Relaxed crystal structures

CaMo3P (I4/mmm), relaxed in r2SCAN:
{"group": "I4/mmm", "cell": {"a": 3.789, "c": 24.725}, "sites": [["Ca", "4e", 0, 0, 0.2001], ["Mo", "2a", 0, 0, 0], ["Mo", "2b", 0, 0, 0.5], ["Mo", "8g", 0, 0.5, 0.0918], ["P", "4e", 0, 0, 0.3366]]}

CaMo3P (P-3m1), relaxed in r2SCAN:
{"group": "P-3m1", "cell": {"a": 4.419, "c": 22.529}, "sites": [["Mo", "2d", "1/3", "2/3", 0.0197], ["Mo", "2c", 0, 0, 0.063], ["Mo", "2d", "2/3", "1/3", 0.1033], ["Mo", "2d", "1/3", "2/3", 0.14], ["Mo", "2c", 0, 0, 0.1862], ["Mo", "2d", "2/3", "1/3", 0.2169], ["P", "2d", "1/3", "2/3", 0.2505], ["Ca", "2c", 0, 0, 0.3317], ["P", "2d", "2/3", "1/3", 0.4082], ["Ca", "2d", "1/3", "2/3", 0.4503]]}

CaMo3P (P-3m1), relaxed in r2SCAN:
{"group": "P-3m1", "cell": {"a": 4.454, "c": 88.318}, "sites": [["Mo", "2d", "1/3", "2/3", 0.0051], ["Mo", "2c", 0, 0, 0.0154], ["Mo", "2d", "2/3", "1/3", 0.0257], ["Mo", "2d", "1/3", "2/3", 0.036], ["Mo", "2c", 0, 0, 0.0464], ["Mo", "2d", "2/3", "1/3", 0.0567], ["Mo", "2d", "1/3", "2/3", 0.067], ["Mo", "2c", 0, 0, 0.0772], ["Mo", "2d", "2/3", "1/3", 0.0875], ["Mo", "2d", "1/3", "2/3", 0.0978], ["Mo", "2c", 0, 0, 0.1082], ["Mo", "2d", "2/3", "1/3", 0.1184], ["Mo", "2d", "1/3", "2/3", 0.1288], ["Mo", "2c", 0, 0, 0.139], ["Mo", "2d", "2/3", "1/3", 0.1494], ["Mo", "2d", "1/3", "2/3", 0.1596], ["Mo", "2c", 0, 0, 0.1699], ["Mo", "2d", "2/3", "1/3", 0.1803], ["Mo", "2d", "1/3", "2/3", 0.1904], ["Mo", "2c", 0, 0, 0.2013], ["Mo", "2d", "2/3", "1/3", 0.2115], ["Mo", "2d", "1/3", "2/3", 0.2208], ["Mo", "2c", 0, 0, 0.2324], ["Mo", "2d", "2/3", "1/3", 0.2406], ["P", "2d", "1/3", "2/3", 0.2488], ["Ca", "2c", 0, 0, 0.2695], ["P", "2d", "2/3", "1/3", 0.2871], ["Ca", "2d", "1/3", "2/3", 0.3006], ["P", "2d", "2/3", "1/3", 0.3138], ["Ca", "2c", 0, 0, 0.3319], ["P", "2d", "1/3", "2/3", 0.3501], ["Ca", "2d", "2/3", "1/3", 0.3633], ["P", "2d", "1/3", "2/3", 0.3765], ["Ca", "2c", 0, 0, 0.3946], ["P", "2d", "2/3", "1/3", 0.4127], ["Ca", "2d", "1/3", "2/3", 0.4261], ["P", "2d", "2/3", "1/3", 0.4392], ["Ca", "2c", 0, 0, 0.4572], ["P", "2d", "1/3", "2/3", 0.477], ["Ca", "2d", "2/3", "1/3", 0.4874]]}

CaMo3P (P-6m2), relaxed in r2SCAN:
{"group": "P-6m2", "cell": {"a": 4.438, "c": 50.097}, "sites": [["Mo", "1e", "2/3", "1/3", 0], ["P", "1c", "1/3", "2/3", 0], ["Mo", "2g", 0, 0, 0.0263], ["Mo", "2h", "1/3", "2/3", 0.0461], ["Mo", "2i", "2/3", "1/3", 0.0626], ["Mo", "2g", 0, 0, 0.081], ["Mo", "2h", "1/3", "2/3", 0.0997], ["Mo", "2i", "2/3", "1/3", 0.1175], ["Mo", "2g", 0, 0, 0.1358], ["Mo", "2h", "1/3", "2/3", 0.1538], ["Mo", "2i", "2/3", "1/3", 0.1733], ["Mo", "2g", 0, 0, 0.1913], ["Mo", "2h", "1/3", "2/3", 0.2079], ["Mo", "2i", "2/3", "1/3", 0.2284], ["Mo", "2g", 0, 0, 0.2423], ["P", "2h", "1/3", "2/3", 0.2575], ["Ca", "2i", "2/3", "1/3", 0.2938], ["P", "2g", 0, 0, 0.3281], ["Ca", "2h", "1/3", "2/3", 0.3469], ["Ca", "2g", 0, 0, 0.3915], ["P", "2h", "1/3", "2/3", 0.4101], ["Ca", "2i", "2/3", "1/3", 0.4449], ["P", "2g", 0, 0, 0.4767], ["Ca", "1d", "1/3", "2/3", 0.5]]}

CaMo3P (P4/nmm), relaxed in r2SCAN:
{"group": "P4/nmm", "origin": 1, "cell": {"a": 4.519, "c": 26.005}, "sites": [["Ca", "2a", 0, 0, 0], ["P", "2c", 0, 0.5, 0.0662], ["Ca", "4f", 0, 0, 0.1382], ["P", "2c", 0, 0.5, 0.2155], ["P", "2c", 0, 0.5, 0.7864], ["Mo", "4f", 0, 0, 0.2598], ["Mo", "2c", 0, 0.5, 0.3214], ["Mo", "2c", 0, 0.5, 0.6781], ["Mo", "4f", 0, 0, 0.3796], ["Mo", "2c", 0, 0.5, 0.4397], ["Mo", "2c", 0, 0.5, 0.5601], ["Mo", "2b", 0, 0, 0.5]]}

CaMo3P (P-6m2), relaxed in r2SCAN:
{"group": "P-6m2", "cell": {"a": 5.593, "c": 3.432}, "sites": [["Ca", "1a", 0, 0, 0], ["P", "1c", "1/3", "2/3", 0], ["Mo", "3k", 0.518, 0.482, 0.5]]}

CaMo3P (R-3m), relaxed in r2SCAN:
{"group": "R-3m", "cell": {"a": 4.448, "c": 165.273}, "sites": [["Mo", "6c", 0, 0, 0.6695], ["Mo", "6c", 0, 0, 0.0082], ["Mo", "6c", 0, 0, 0.3471], ["Mo", "6c", 0, 0, 0.6859], ["Mo", "6c", 0, 0, 0.0249], ["Mo", "6c", 0, 0, 0.3637], ["Mo", "6c", 0, 0, 0.7025], ["Mo", "6c", 0, 0, 0.0413], ["Mo", "6c", 0, 0, 0.3803], ["Mo", "6c", 0, 0, 0.719], ["Mo", "6c", 0, 0, 0.0574], ["Mo", "6c", 0, 0, 0.3969], ["P", "6c", 0, 0, 0.7348], ["Mo", "6c", 0, 0, 0.0729], ["Mo", "6c", 0, 0, 0.4134], ["Mo", "6c", 0, 0, 0.7493], ["P", "6c", 0, 0, 0.0876], ["Ca", "6c", 0, 0, 0.4321], ["P", "6c", 0, 0, 0.7756], ["Ca", "6c", 0, 0, 0.1146], ["Ca", "6c", 0, 0, 0.7948], ["P", "6c", 0, 0, 0.1336], ["Ca", "6c", 0, 0, 0.4773], ["P", "6c", 0, 0, 0.8211], ["Ca", "6c", 0, 0, 0.1599]]}

Mo11P (P-3m1), relaxed in r2SCAN:
{"group": "P-3m1", "cell": {"a": 4.413, "c": 10.835}, "sites": [["P", "1a", 0, 0, 0], ["Mo", "2d", "1/3", "2/3", 0.0814], ["Mo", "2d", "2/3", "1/3", 0.1635], ["Mo", "2c", 0, 0, 0.2459], ["Mo", "2d", "1/3", "2/3", 0.3303], ["Mo", "2d", "2/3", "1/3", 0.4163], ["Mo", "1b", 0, 0, 0.5]]}

CaMo3P (R3m), relaxed in r2SCAN:
{"group": "R3m", "cell": {"a": 4.412, "c": 50.37}, "sites": [["Mo", "3a", 0, 0, 0.6667], ["Mo", "3a", 0, 0, 0.0165], ["Mo", "3a", 0, 0, 0.3662], ["Mo", "3a", 0, 0, 0.719], ["Mo", "3a", 0, 0, 0.0707], ["Mo", "3a", 0, 0, 0.4222], ["Mo", "3a", 0, 0, 0.7719], ["Mo", "3a", 0, 0, 0.1262], ["Mo", "3a", 0, 0, 0.4763], ["P", "3a", 0, 0, 0.8205], ["Ca", "3a", 0, 0, 0.1896], ["P", "3a", 0, 0, 0.5463], ["Ca", "3a", 0, 0, 0.9111], ["P", "3a", 0, 0, 0.6143], ["Ca", "3a", 0, 0, 0.2999]]}

Ca3Mo9P4 (P63/mmc), relaxed in r2SCAN:
{"group": "P6_3/mmc", "cell": {"a": 4.386, "c": 35.592}, "sites": [["Mo", "2a", 0, 0, 0], ["Mo", "4f", "2/3", "1/3", 0.0267], ["Mo", "4f", "1/3", "2/3", 0.0502], ["Mo", "4e", 0, 0, 0.0793], ["Mo", "4f", "2/3", "1/3", 0.1008], ["P", "4f", "1/3", "2/3", 0.1207], ["Ca", "4e", 0, 0, 0.1724], ["P", "4f", "2/3", "1/3", 0.2163], ["Ca", "2c", "1/3", "2/3", 0.25]]}

CaMo3P (R-3m), relaxed in r2SCAN:
{"group": "R-3m", "cell": {"a": 4.439, "c": 98.79}, "sites": [["Mo", "6c", 0, 0, 0.3381], ["Mo", "6c", 0, 0, 0.0138], ["Mo", "6c", 0, 0, 0.6899], ["Mo", "6c", 0, 0, 0.3654], ["Mo", "6c", 0, 0, 0.0421], ["Mo", "6c", 0, 0, 0.7175], ["Mo", "6c", 0, 0, 0.3927], ["Mo", "6c", 0, 0, 0.0698], ["Mo", "6c", 0, 0, 0.7456], ["P", "6c", 0, 0, 0.4171], ["Ca", "6c", 0, 0, 0.1018], ["P", "6c", 0, 0, 0.7787], ["Ca", "6c", 0, 0, 0.4618], ["P", "6c", 0, 0, 0.1461], ["Ca", "6c", 0, 0, 0.822]]}

CaP (P63/mmc), relaxed in r2SCAN:
{"group": "P6_3/mmc", "cell": {"a": 4.495, "c": 11.037}, "sites": [["Ca", "2a", 0, 0, 0], ["Ca", "2c", "1/3", "2/3", 0.25], ["P", "4f", "1/3", "2/3", 0.6443]]}

CaMo3P (P-3m1), relaxed in r2SCAN:
{"group": "P-3m1", "cell": {"a": 4.44, "c": 44.43}, "sites": [["Ca", "2c", 0, 0, 0.0852], ["Ca", "2c", 0, 0, 0.2091], ["Ca", "2d", "1/3", "2/3", 0.0251], ["Ca", "2d", "1/3", "2/3", 0.8528], ["Mo", "2c", 0, 0, 0.283], ["Mo", "2c", 0, 0, 0.3452], ["Mo", "2c", 0, 0, 0.4076], ["Mo", "2c", 0, 0, 0.4693], ["Mo", "2d", "1/3", "2/3", 0.2667], ["Mo", "2d", "1/3", "2/3", 0.3247], ["Mo", "2d", "1/3", "2/3", 0.387], ["Mo", "2d", "1/3", "2/3", 0.4485], ["Mo", "2d", "1/3", "2/3", 0.5105], ["Mo", "2d", "1/3", "2/3", 0.5718], ["Mo", "2d", "1/3", "2/3", 0.6332], ["Mo", "2d", "1/3", "2/3", 0.6939], ["P", "2d", "1/3", "2/3", 0.1212], ["P", "2d", "1/3", "2/3", 0.1742], ["P", "2d", "1/3", "2/3", 0.7496], ["P", "2d", "1/3", "2/3", 0.954]]}
